Relaxed structures: In0.6875Ga0.3125As/AlAs0.6875Sb0.3125 on In0.625Al0.375As(001)

Each layer is strained to the substrate's lattice, and an alloy is one quasirandom cell.

Bulk AlAs0.6875Sb0.3125, strained in its (001) plane (16 Al, 11 As and 5 Sb atoms), relaxed in r2SCAN+rVV10:
32
Lattice="8.3835 0 0 0 8.3835 0 0 0 11.4205" pbc="T T T"
Al 0.121 0.101 0.741
Al 4.061 0.002 0.835
Al 0.009 4.095 0.803
Al 4.191 4.182 0.893
Sb 6.305 0.011 2.22
As 2.078 4.174 2.231
As 6.31 4.171 2.231
As 2.066 0.016 2.251
Al 2.093 2.09 3.607
Al 2.077 6.292 3.586
Al 6.287 2.187 3.702
Al 6.303 6.188 3.679
As 0.031 2.096 4.996
As 4.158 2.097 4.995
As 0.031 6.287 4.997
As 4.158 6.286 4.996
Al 0.108 4.191 6.314
Al 4.078 4.176 6.336
Al 0.009 0.002 6.364
Al 4.183 0.018 6.385
As 6.305 0.029 7.747
As 2.08 0.019 7.757
As 2.077 4.17 7.766
Sb 6.3 4.176 7.775
Al 2.088 6.277 9.074
Al 2.006 2.104 9.167
Al 6.291 6.406 9.184
Al 6.396 1.993 9.275
As 0.046 2.1 10.706
Sb 4.165 2.098 10.7
Sb 0.036 6.286 10.711
Sb 4.153 6.281 10.706

A superlattice of the two layers (24 Al, 42 As, 6 Ga, 18 In and 6 Sb atoms), relaxed in r2SCAN:
96
Lattice="8.3835 0 0 0 8.3835 0 0 0 35.06" pbc="T T T"
Ga 4.186 8.374 0.632
In 0.001 0.002 0.693
In 0.03 4.187 0.695
In 4.162 4.198 0.662
As 6.161 0.009 2.125
As 2.219 8.381 2.143
As 2.107 4.192 2.25
As 6.278 4.181 2.183
In 6.239 2.093 3.747
In 6.245 6.289 3.702
In 2.146 2.079 3.767
In 2.145 6.304 3.764
As 8.361 6.303 5.228
As 8.378 2.081 5.265
As 4.198 2.196 5.401
As 4.224 6.194 5.359
Ga 4.215 4.218 6.834
In 8.361 4.211 6.81
In 4.216 8.369 6.822
In 8.354 8.365 6.815
As 6.184 4.191 8.347
As 2.199 4.288 8.26
As 2.093 8.289 8.324
As 6.284 0.003 8.41
In 2.13 2.104 9.739
Ga 6.244 2.094 9.743
Ga 2.135 6.286 9.724
Ga 6.254 6.29 9.73
As 0.001 6.267 11.024
As 8.278 2.113 11.113
As 4.198 6.374 11.149
As 4.289 2.001 11.241
In 8.344 4.215 12.647
In 8.367 8.358 12.621
In 4.229 4.212 12.66
Ga 4.218 8.357 12.658
As 2.091 4.191 14.143
As 2.189 8.378 14.085
As 6.203 8.355 14.136
As 6.291 4.211 14.251
In 2.116 2.094 15.681
In 6.271 2.063 15.736
In 2.112 6.283 15.687
In 6.274 6.314 15.784
As 0.025 2.099 17.284
As 4.168 2.109 17.316
As 0.036 6.283 17.3
As 4.157 6.27 17.329
Al 0.1 0.001 18.596
Al 4.09 0 18.603
Al 0.015 4.19 18.661
Al 4.179 4.189 18.686
As 6.291 4.195 20.043
As 2.096 8.382 20.036
As 2.093 4.193 20.054
Sb 6.286 8.379 20.053
Al 2.094 2.084 21.395
Al 2.102 6.3 21.409
Al 6.288 2.196 21.498
Al 6.281 6.187 21.515
As 0.034 2.095 22.791
As 4.157 2.097 22.797
As 0.035 6.29 22.799
As 4.157 6.288 22.842
Al 0.108 4.19 24.113
Al 0.01 0.004 24.168
Al 4.182 0.027 24.205
Al 4.077 4.168 24.154
As 2.075 0.023 25.569
As 6.311 0.034 25.56
As 2.071 4.166 25.571
Sb 6.304 4.175 25.584
Al 2.085 6.273 26.878
Al 2.003 2.108 26.976
Al 6.295 6.408 26.994
Al 6.401 1.995 27.089
As 0.049 2.107 28.52
Sb 4.163 2.097 28.503
Sb 0.04 6.28 28.525
Sb 4.15 6.281 28.507
Al 0.132 0.104 29.962
Al 4.047 0.002 30.058
Al 0.009 4.094 30.051
Al 4.191 4.182 30.114
Sb 6.307 0.013 31.414
As 2.063 0.019 31.491
As 2.095 4.172 31.471
As 6.293 4.167 31.467
Al 2.082 6.289 32.825
Al 2.106 2.093 32.858
Al 6.271 2.164 32.922
Al 6.297 6.208 32.885
As 4.171 2.017 34.246
As 0.016 2.106 34.181
As 0.015 6.273 34.182
As 4.175 6.361 34.203
